Relaxed surfaces of MoMn2C2 (Cmcm)

Miller indices refer to the conventional cell with roughly a = 2.9 Å, b = 9.4 Å, c = 7.3 Å. A slab's termination, or an adsorbate's site, needn't be the most stable one. Unless it was free, the lattice is the bulk crystal's, which may come from another functional.

A (130) slab (20 C, 20 Mn and 10 Mo atoms, net moment 62.4 μB), relaxed in r2SCAN:
50
Lattice="6.5437 0 0 0 7.3088 0 0 0 24.5504" pbc="T T F"
C 5.401 2.056 7.361
Mo 0.856 1.785 7.529
Mn 3.645 3.133 7.639
Mn 3.638 0.377 7.692
C 1.62 3.627 7.728
C 1.595 7.203 7.728
Mn 6.11 4.12 8.076
C 4.372 5.568 8.218
Mn 6.161 6.665 8.194
Mo 2.285 5.406 8.455
Mo 5.472 1.789 9.46
C 3.443 1.336 9.563
Mn 1.587 0.495 9.842
Mn 1.595 3.11 9.858
C 6.137 7.246 10.115
C 6.141 3.606 10.155
Mn 4.182 4.215 10.285
Mn 4.174 6.753 10.26
C 2.404 5.356 10.527
Mo 0.331 5.411 10.737
Mo 3.436 1.799 11.574
C 1.421 1.413 11.723
Mn 6.166 0.477 12.047
Mn 6.071 3.055 12.115
C 4.175 3.647 12.246
C 4.175 7.301 12.246
Mn 2.279 4.238 12.377
Mn 2.184 6.816 12.446
C 0.386 5.88 12.77
Mo 4.915 5.495 12.918
Mo 1.476 1.882 13.756
C 5.947 1.937 13.965
Mn 4.176 0.541 14.233
Mn 4.169 3.078 14.207
C 2.209 3.688 14.337
C 2.214 0.047 14.377
Mn 0.212 4.183 14.635
Mn 0.22 6.799 14.651
C 4.908 5.957 14.93
Mo 2.879 5.505 15.032
Mo 6.065 1.888 16.037
Mn 2.19 0.628 16.298
C 3.979 1.726 16.274
Mn 2.241 3.174 16.416
C 0.212 0.091 16.764
C 0.187 3.666 16.764
Mn 4.713 6.917 16.8
Mn 4.706 4.16 16.854
Mo 0.951 5.509 16.963
C 2.949 5.238 17.132

A (001) slab (16 C, 16 Mn and 8 Mo atoms, net moment 47.5 μB), relaxed in r2SCAN with the first 16 atoms held:
40
Lattice="2.9405 0 0 0 9.6676 0 0 0 29.1975" pbc="T T F"
Mn 0 1.325 12.222
Mn 1.47 6.158 12.222
C 1.47 0 12.772
C 0 4.834 12.772
Mn 1.47 3.509 13.321
Mn 0 8.343 13.321
Mo 1.47 0.951 14.599
C 0 2.42 14.599
Mo 0 5.785 14.599
C 1.47 7.254 14.599
Mn 1.47 3.509 15.877
Mn 0 8.343 15.877
C 1.47 0 16.426
C 0 4.834 16.426
Mn 0 1.325 16.975
Mn 1.47 6.158 16.975
Mo 0 5.963 7.453
C 1.47 7.252 7.781
Mn 0 8.514 8.467
Mn 1.47 3.446 8.625
C 1.47 0.117 9.083
C 0 4.845 9.085
Mn 0 1.302 9.634
Mn 1.47 6.181 9.721
C 1.47 2.407 10.875
Mo 1.47 8.727 10.919
Mo 0 3.886 10.955
C 0 7.281 11.208
C 1.47 2.447 17.99
Mo 1.47 8.72 18.243
Mo 0 3.894 18.279
C 0 7.241 18.323
Mn 0 1.347 19.476
Mn 1.47 6.136 19.564
C 1.47 0.011 20.113
C 0 4.951 20.115
Mn 0 8.279 20.573
Mn 1.47 3.68 20.731
C 0 2.418 21.416
Mo 1.47 1.129 21.744

A (011) slab (16 C, 16 Mn and 8 Mo atoms, net moment 47.5 μB), relaxed in r2SCAN with the first 16 atoms held:
40
Lattice="2.9405 0 0 0 12.1194 0 0 0 25.7992" pbc="T T F"
Mn 0 11.832 11.081
C 1.47 1.1 11.442
C 1.47 4.127 11.44
C 0 7.16 11.442
C 1.47 10.193 11.444
Mn 0 2.488 11.803
Mo 0 5.3 12.326
Mn 1.47 7.885 12.679
Mn 0 10.29 13.12
Mo 1.47 0.757 13.473
Mn 1.47 3.568 13.996
C 0 1.929 14.359
C 0 4.956 14.357
C 0 7.983 14.355
C 1.47 11.016 14.357
Mn 1.47 6.344 14.718
Mn 0 2.995 7.266
C 0 6.703 7.744
Mo 1.47 5.355 7.797
Mn 1.47 8.121 8.047
C 1.47 3.34 8.544
C 0 9.415 8.456
Mn 1.47 10.789 8.767
C 0 0.092 8.969
Mo 1.47 1.407 9.414
Mn 0 4.021 9.827
Mn 1.47 6.408 10.273
Mo 0 9.038 10.504
Mo 1.47 9.138 15.296
Mn 0 11.768 15.526
Mn 1.47 2.035 15.972
Mo 0 4.649 16.385
C 1.47 5.965 16.83
Mn 0 7.387 17.032
C 0 2.716 17.255
C 1.47 8.76 17.343
Mn 0 10.055 17.752
Mo 0 0.702 18.002
C 1.47 11.473 18.055
Mn 1.47 3.062 18.533

A (132) slab (24 C, 24 Mn and 12 Mo atoms, net moment 69.2 μB), relaxed in r2SCAN:
60
Lattice="6.5437 0 0 -2.5797 8.5024 0 0 0 24.8454" pbc="T T F"
Mo 1.839 4.705 7.378
C 3.686 5.176 7.364
Mn -0.999 5.951 7.54
C 1.06 6.535 7.521
Mn 0.65 1.334 7.631
Mn 3.066 7.149 7.731
C -1.581 7.891 7.664
C 5.441 2.031 8.023
Mn 3.561 2.564 8.226
Mo 0.321 8.295 8.233
C 1.579 2.976 8.428
Mo -0.283 3.511 9.117
Mn 5.31 0.662 9.391
Mn 3.646 5.058 9.459
C -0.949 5.519 9.523
C 3.467 1.223 9.742
Mn 1.021 6.121 9.654
C 2.925 7.037 9.736
Mo -1.608 7.536 9.894
Mn 1.608 1.776 10.153
C -0.183 2.952 11.127
Mo 4.251 2.582 11.153
Mn 0.838 8.295 11.154
C 3.547 4.533 11.415
C 1.547 0.292 11.53
Mn 1.559 4.035 11.491
Mn -0.965 5.048 11.479
C 0.847 6.083 11.697
Mo 2.889 6.528 11.756
Mn 6.246 0.833 11.975
Mn -1.086 7.293 12.87
Mo 2.271 1.598 13.089
C 4.312 2.043 13.149
C 3.613 7.834 13.315
Mn -0.419 3.078 13.367
C 1.612 3.593 13.431
Mn 3.6 4.091 13.354
C -1.201 5.174 13.718
Mo 0.908 5.544 13.693
Mn 1.741 8.333 13.692
Mn 3.551 6.35 14.693
Mo 0.223 0.59 14.951
C 2.234 1.089 15.109
C 1.692 6.903 15.103
Mn 4.139 2.005 15.191
C -0.436 2.607 15.323
Mn 1.513 3.068 15.386
Mn -0.151 7.464 15.454
Mo -1.102 4.615 15.729
C 3.58 5.15 16.417
Mn 1.599 5.562 16.62
Mo 2.259 8.334 16.612
C -0.281 6.095 16.822
Mn 2.093 0.977 17.115
C 0.197 0.235 17.182
Mn -2.034 6.792 17.214
C 4.099 1.591 17.325
Mn -0.385 2.175 17.305
C 1.473 2.95 17.481
Mo 3.32 3.421 17.468
